Relaxed surfaces of Si2Ca (P63/mmc)

Miller indices refer to the conventional cell with roughly a = 3.9 Å, c = 10.1 Å. A slab's termination, or an adsorbate's site, needn't be the most stable one. Unless it was free, the lattice is the bulk crystal's, which may come from another functional.

A (0001) slab (8 Ca and 16 Si atoms), relaxed in r2SCAN:
24
Lattice="3.938 0 0 0 6.8208 0 0 0 33.7243" pbc="T T F"
Ca 0 0.032 7.555
Si 0 4.532 9.203
Si 1.969 1.14 9.354
Si 0 2.299 10.065
Si 1.969 5.656 10.124
Ca 1.969 3.408 12.185
Ca 0 6.818 12.156
Si 0 2.271 14.214
Si 1.969 5.683 14.214
Si 1.969 1.132 14.835
Si 0 4.546 14.825
Ca 1.969 3.406 16.857
Ca 0 6.817 16.867
Si 1.969 1.136 18.899
Si 0 4.543 18.889
Si 0 2.273 19.511
Si 1.969 5.681 19.511
Ca 0 6.818 21.539
Ca 1.969 3.408 21.568
Si 0 2.246 23.6
Si 1.969 5.71 23.659
Si 0 4.551 24.37
Si 1.969 1.122 24.521
Ca 1.969 3.442 26.169

A (20-27) slab (20 Ca and 40 Si atoms), relaxed in r2SCAN with the first 27 atoms held:
60
Lattice="3.938 0 0 1.969 30.3274 0 0 0 27.4427" pbc="T T F"
Ca 3.938 23.716 11.519
Si 1.969 5.062 11.673
Si 3.938 26.759 11.717
Si 3.938 12.42 11.848
Si 3.938 3.789 11.892
Ca 3.938 15.463 12.045
Ca 3.938 7.21 12.571
Si 3.938 18.883 12.724
Si 3.938 10.253 12.768
Si 1.969 17.611 12.944
Si 1.969 26.241 12.9
Ca 1.969 29.284 13.097
Ca 1.969 21.031 13.623
Si 3.938 2.377 13.776
Si 1.969 24.074 13.82
Si 1.969 1.105 13.995
Si 1.969 9.735 13.951
Ca 1.969 12.778 14.149
Ca 1.969 4.525 14.674
Si 1.969 16.199 14.828
Si 1.969 7.568 14.872
Si 3.938 14.926 15.047
Si 3.938 23.557 15.003
Ca 3.938 26.6 15.2
Ca 3.938 18.347 15.726
Si 3.938 21.39 15.923
Si 3.938 30.02 15.879
Si 1.969 2.31 7.987
Si 3.938 1.226 8.618
Ca 3.938 4.465 8.95
Si 3.938 16.143 9.023
Si 3.938 7.799 9.39
Si 1.969 15.031 9.601
Si 1.969 29.495 9.659
Si 1.969 6.632 9.899
Ca 1.969 18.292 10.023
Si 1.969 21.613 10.393
Ca 1.969 9.873 10.475
Si 1.969 12.887 10.564
Si 3.938 28.895 10.754
Si 3.938 20.511 11.013
Ca 1.969 1.671 11.065
Si 3.938 6.895 15.913
Si 1.969 28.702 16.078
Ca 3.938 9.966 16.252
Ca 3.938 1.841 16.722
Si 3.938 13.304 16.775
Si 1.969 20.557 16.921
Si 3.938 4.908 17.121
Si 1.969 12.08 17.163
Ca 1.969 23.722 17.277
Ca 1.969 15.293 17.726
Si 1.969 27.048 17.902
Si 1.969 3.96 17.972
Ca 1.969 7.161 18.257
Si 3.938 25.816 18.295
Ca 3.938 29.028 18.648
Si 1.969 10.434 18.994
Si 3.938 9.192 19.318
Ca 3.938 12.509 19.656

A (10-14) slab (12 Ca and 24 Si atoms), relaxed in r2SCAN with the first 13 atoms held:
36
Lattice="3.938 0 0 0 16.5394 0 0 0 27.6234" pbc="T T F"
Si 0 0.942 12.01
Ca 0 3.966 12.4
Ca 0 12.236 12.4
Si 0 15.26 12.79
Si 0 7.336 13.295
Si 1.969 6.053 13.433
Si 1.969 14.668 13.938
Ca 1.969 1.153 14.328
Ca 1.969 9.423 14.328
Si 1.969 12.447 14.719
Si 1.969 4.524 15.224
Si 0 3.24 15.361
Si 0 11.856 15.866
Si 1.969 15.901 7.516
Si 0 14.76 8.013
Ca 0 1.444 8.604
Si 0 4.641 9.135
Si 0 12.863 9.36
Si 1.969 11.644 9.573
Si 1.969 3.656 9.936
Ca 1.969 6.708 10.421
Ca 1.969 15.054 10.548
Si 1.969 1.565 10.926
Si 0 8.763 11.322
Si 1.969 10.114 11.364
Ca 0 6.559 16.222
Ca 0 14.932 16.181
Si 0 9.622 16.643
Si 0 1.577 17.098
Si 1.969 0.335 17.428
Si 1.969 8.774 17.569
Ca 1.969 3.632 18.122
Ca 1.969 11.723 18.135
Si 1.969 6.66 18.589
Si 0 5.733 19.5
Ca 0 8.771 19.813
